Relaxed structures: F-43m LiAlSi(110) on R-3m Ba2NF(10-14)

4 cells of LiAlSi(110) on 3 of Ba2NF(10-14), with [1-10] along [20-2-1]; the film is strained by +0.9% and −4.1% in the plane and +0.4% along its normal. The learned potential PET-MAD placed the film on the substrate, for up to three pairs of terminations. DFT then relaxed up to 6 Å on each side of the interface, with the rest of the substrate held and the rest of the film rigid, and the same atoms of each slab alone.

The interface (44 Al, 48 Ba, 24 F, 44 Li, 24 N and 44 Si atoms), relaxed in r2SCAN+rVV10:
228
Lattice="0 8.0153 0 -11.9303 0 0 0 0 57.6" pbc="T T F"
Ba -11.925 0.511 6.7
Ba -7.949 0.511 6.7
Ba -3.972 0.511 6.7
Ba -7.96 4.147 6.926
Ba -3.983 4.147 6.926
Ba -0.006 4.147 6.926
F -9.929 6.34 6.888
F -5.952 6.34 6.888
F -1.975 6.34 6.888
N -9.937 2.205 7.048
N -5.961 2.205 7.048
N -1.984 2.205 7.048
F -11.925 0.23 9.495
F -7.948 0.23 9.495
F -3.972 0.23 9.495
Ba -9.947 2.364 9.59
Ba -5.97 2.364 9.59
Ba -1.993 2.364 9.59
N -7.954 4.272 9.611
N -3.977 4.272 9.611
N 0 4.272 9.611
Ba -9.944 6.12 9.714
Ba -5.967 6.12 9.714
Ba -1.99 6.12 9.714
Ba -7.953 4.276 12.413
Ba -3.977 4.276 12.413
Ba 0 4.276 12.413
F -9.942 2.158 12.494
F -5.965 2.158 12.494
F -1.988 2.158 12.494
N -9.942 6.165 12.494
N -5.965 6.165 12.494
N -1.988 6.165 12.494
Ba -7.953 0.039 12.574
Ba -3.977 0.039 12.574
Ba 0 0.039 12.574
Ba -9.942 6.249 15.236
Ba -5.965 6.249 15.236
Ba -1.988 6.249 15.236
N -7.953 0.123 15.317
N -3.977 0.123 15.317
N 0 0.123 15.317
F -7.953 4.131 15.317
F -3.977 4.131 15.317
F 0 4.131 15.317
Ba -9.942 2.012 15.397
Ba -5.965 2.012 15.397
Ba -1.988 2.012 15.397
Ba -7.953 0.207 18.059
Ba -3.977 0.207 18.059
Ba 0 0.207 18.059
N -9.942 2.096 18.139
N -5.965 2.096 18.139
N -1.988 2.096 18.139
F -9.942 6.104 18.139
F -5.965 6.104 18.139
F -1.988 6.104 18.139
Ba -7.953 3.985 18.22
Ba -3.977 3.985 18.22
Ba 0 3.985 18.22
Ba -9.942 2.18 20.882
Ba -5.965 2.18 20.882
Ba -1.988 2.18 20.882
F -7.953 0.061 20.962
F -3.977 0.061 20.962
F 0 0.061 20.962
N -7.953 4.069 20.962
N -3.977 4.069 20.962
N 0 4.069 20.962
Ba -9.942 5.958 21.042
Ba -5.965 5.958 21.042
Ba -1.988 5.958 21.042
Ba -8.009 4.12 23.702
Ba -3.983 4.142 23.688
Ba -0.006 4.179 23.708
Ba -3.975 7.907 23.708
F -5.954 1.978 23.843
N -9.923 6.008 23.778
N -2.106 6.108 23.767
F -2.014 2.04 23.879
N -5.908 6.201 23.892
F -9.931 2.061 24.007
Ba -11.904 7.932 23.959
Ba -8.038 7.873 24.101
F -7.609 3.629 26.223
F -11.924 3.822 26.312
F -4.049 3.784 26.363
Ba -5.993 5.772 26.631
N -11.84 8.013 26.562
Ba -5.795 1.635 26.739
Ba -2.105 6.043 26.667
Ba -1.929 1.863 26.761
Ba -10.147 6.001 26.806
N -8.111 7.87 26.909
Ba -9.978 1.904 26.953
N -3.838 7.956 27.796
Li -11.913 7.925 28.639
Al -7.988 7.854 28.764
Li -5.31 7.775 29.326
Al -2.82 7.925 29.407
Si -7.061 1.934 29.601
Li -11.657 3.907 29.619
Si -1.203 1.864 29.72
Li -5.515 3.876 29.681
Si -7.064 5.811 29.651
Si -1.217 5.934 29.657
Al -8.454 3.88 29.939
Al -2.468 3.9 30.019
Li -8.666 1.703 31.612
Li -8.671 6.057 31.631
Si -10.313 7.891 31.554
Si -10.21 3.885 31.723
Al -11.729 5.909 31.743
Si -4.261 7.897 31.671
Li -2.705 1.806 31.781
Al -11.715 1.86 31.777
Al -5.746 1.862 31.764
Si -4.235 3.888 31.801
Al -5.742 5.905 31.79
Li -2.699 5.982 31.757
Si -7.265 1.864 33.828
Li -11.671 3.886 33.829
Al -8.721 3.886 33.823
Si -7.263 5.907 33.839
Li -11.666 7.887 33.792
Al -8.808 7.892 33.764
Li -5.707 7.896 33.825
Al -2.784 7.889 33.832
Si -1.275 1.879 33.871
Li -5.744 3.882 33.854
Al -2.752 3.883 33.876
Si -1.275 5.886 33.86
Al -11.744 1.88 35.935
Li -8.712 1.881 35.935
Al -5.779 1.88 35.935
Li -2.747 1.881 35.935
Si -10.238 3.884 35.934
Si -4.273 3.884 35.934
Al -11.744 5.888 35.935
Li -8.712 5.888 35.935
Al -5.779 5.888 35.935
Li -2.747 5.888 35.935
Si -10.238 7.891 35.934
Si -4.273 7.891 35.934
Si -7.256 1.88 38.033
Si -1.29 1.88 38.033
Li -11.695 3.884 38.033
Al -8.762 3.884 38.033
Li -5.73 3.884 38.033
Al -2.796 3.884 38.033
Si -7.256 5.888 38.033
Si -1.29 5.888 38.033
Li -11.695 7.892 38.033
Al -8.762 7.892 38.033
Li -5.73 7.892 38.033
Al -2.796 7.892 38.033
Al -11.744 1.88 40.132
Li -8.712 1.881 40.132
Al -5.779 1.88 40.132
Li -2.747 1.881 40.132
Si -10.238 3.884 40.131
Si -4.273 3.884 40.131
Al -11.744 5.888 40.132
Li -8.712 5.888 40.132
Al -5.779 5.888 40.132
Li -2.747 5.888 40.132
Si -10.238 7.891 40.131
Si -4.273 7.891 40.131
Si -7.256 1.88 42.23
Si -1.29 1.88 42.23
Li -11.695 3.884 42.23
Al -8.762 3.884 42.23
Li -5.73 3.884 42.23
Al -2.796 3.884 42.23
Si -7.256 5.888 42.23
Si -1.29 5.888 42.23
Li -11.695 7.892 42.23
Al -8.762 7.892 42.23
Li -5.73 7.892 42.23
Al -2.796 7.892 42.23
Al -11.744 1.88 44.328
Li -8.712 1.881 44.329
Al -5.779 1.88 44.328
Li -2.747 1.881 44.329
Si -10.238 3.884 44.328
Si -4.273 3.884 44.328
Al -11.744 5.888 44.328
Li -8.712 5.888 44.329
Al -5.779 5.888 44.328
Li -2.747 5.888 44.329
Si -10.238 7.891 44.328
Si -4.273 7.891 44.328
Si -7.243 1.884 46.399
Si -1.278 1.884 46.399
Li -11.685 3.888 46.417
Al -8.751 3.886 46.42
Li -5.719 3.888 46.417
Al -2.786 3.886 46.42
Si -7.243 5.891 46.399
Si -1.278 5.891 46.399
Li -11.685 7.896 46.417
Al -8.751 7.894 46.42
Li -5.719 7.896 46.417
Al -2.786 7.894 46.42
Li -8.744 1.886 48.441
Li -2.779 1.886 48.441
Li -8.744 5.894 48.441
Li -2.779 5.894 48.441
Si -10.283 3.889 48.52
Si -4.318 3.889 48.52
Si -10.283 7.897 48.52
Si -4.318 7.897 48.52
Al -11.798 1.885 48.564
Al -5.833 1.885 48.564
Al -11.798 5.892 48.564
Al -5.833 5.892 48.564
Al -8.397 3.889 50.15
Al -2.432 3.889 50.15
Al -8.397 7.897 50.15
Al -2.432 7.897 50.15
Si -7.213 1.885 50.674
Si -1.248 1.885 50.674
Si -7.213 5.892 50.674
Si -1.248 5.892 50.674
Li -11.561 3.889 50.912
Li -5.596 3.889 50.912
Li -11.561 7.897 50.912
Li -5.596 7.897 50.912

The strained slab of F-43m LiAlSi(110) alone (44 Al, 44 Li and 44 Si atoms), relaxed in r2SCAN+rVV10:
132
Lattice="0 8.0153 0 -11.9303 0 0 0 0 35.84" pbc="T T F"
Li -11.598 3.875 7.099
Li -5.634 3.875 7.098
Li -11.598 7.883 7.098
Li -5.634 7.882 7.099
Si -7.244 1.871 7.342
Si -1.279 1.871 7.342
Si -7.244 5.878 7.342
Si -1.279 5.878 7.342
Al -8.442 3.874 7.864
Al -2.477 3.874 7.863
Al -8.442 7.882 7.864
Al -2.477 7.882 7.863
Al -11.829 1.87 9.479
Al -5.864 1.87 9.479
Si -10.325 3.874 9.495
Si -4.36 3.874 9.495
Al -11.829 5.878 9.479
Al -5.864 5.878 9.479
Si -10.325 7.881 9.495
Si -4.36 7.882 9.495
Li -8.786 1.87 9.611
Li -2.821 1.87 9.611
Li -8.786 5.878 9.611
Li -2.821 5.878 9.61
Si -7.284 1.869 11.636
Si -1.319 1.869 11.636
Li -11.716 3.873 11.623
Al -8.788 3.873 11.634
Li -5.75 3.873 11.623
Al -2.823 3.873 11.634
Si -7.284 5.877 11.636
Si -1.319 5.877 11.636
Li -11.716 7.881 11.623
Al -8.788 7.881 11.634
Li -5.75 7.881 11.623
Al -2.823 7.881 11.634
Al -11.783 1.868 13.725
Li -8.751 1.868 13.725
Al -5.818 1.868 13.725
Li -2.786 1.868 13.725
Si -10.277 3.871 13.725
Si -4.312 3.871 13.725
Al -11.783 5.875 13.725
Li -8.751 5.876 13.725
Al -5.818 5.875 13.725
Li -2.786 5.876 13.725
Si -10.277 7.879 13.725
Si -4.312 7.879 13.725
Si -7.294 1.867 15.823
Si -1.329 1.867 15.823
Li -11.734 3.872 15.824
Al -8.8 3.872 15.824
Li -5.769 3.872 15.824
Al -2.835 3.872 15.824
Si -7.294 5.875 15.823
Si -1.329 5.875 15.823
Li -11.734 7.879 15.824
Al -8.8 7.879 15.824
Li -5.769 7.879 15.824
Al -2.835 7.879 15.824
Al -11.783 1.868 17.922
Li -8.751 1.868 17.922
Al -5.818 1.868 17.922
Li -2.786 1.868 17.922
Si -10.277 3.871 17.922
Si -4.312 3.871 17.922
Al -11.783 5.875 17.922
Li -8.751 5.876 17.922
Al -5.818 5.875 17.922
Li -2.786 5.876 17.922
Si -10.277 7.879 17.922
Si -4.312 7.879 17.922
Si -7.294 1.867 20.02
Si -1.329 1.867 20.02
Li -11.734 3.872 20.021
Al -8.8 3.872 20.02
Li -5.769 3.872 20.021
Al -2.835 3.872 20.02
Si -7.294 5.875 20.02
Si -1.329 5.875 20.02
Li -11.734 7.879 20.021
Al -8.8 7.879 20.02
Li -5.769 7.879 20.021
Al -2.835 7.879 20.02
Al -11.783 1.868 22.119
Li -8.751 1.868 22.119
Al -5.818 1.868 22.119
Li -2.786 1.868 22.119
Si -10.277 3.871 22.118
Si -4.312 3.871 22.118
Al -11.783 5.875 22.119
Li -8.751 5.876 22.119
Al -5.818 5.875 22.119
Li -2.786 5.876 22.119
Si -10.277 7.879 22.118
Si -4.312 7.879 22.118
Si -7.282 1.871 24.189
Si -1.317 1.871 24.189
Li -11.723 3.876 24.207
Al -8.79 3.873 24.211
Li -5.758 3.876 24.207
Al -2.825 3.873 24.211
Si -7.282 5.879 24.189
Si -1.317 5.879 24.189
Li -11.723 7.883 24.207
Al -8.79 7.881 24.211
Li -5.758 7.883 24.207
Al -2.825 7.881 24.211
Li -8.783 1.873 26.232
Li -2.817 1.873 26.232
Li -8.783 5.881 26.232
Li -2.817 5.881 26.232
Si -10.322 3.877 26.311
Si -4.356 3.877 26.311
Si -10.322 7.885 26.311
Si -4.356 7.885 26.311
Al -11.836 1.872 26.354
Al -5.871 1.872 26.354
Al -11.836 5.88 26.354
Al -5.871 5.88 26.354
Al -8.435 3.877 27.941
Al -2.47 3.877 27.941
Al -8.435 7.885 27.941
Al -2.47 7.885 27.941
Si -7.252 1.872 28.464
Si -1.287 1.872 28.464
Si -7.252 5.88 28.464
Si -1.287 5.88 28.464
Li -11.6 3.877 28.703
Li -5.634 3.877 28.703
Li -11.6 7.885 28.703
Li -5.634 7.885 28.703
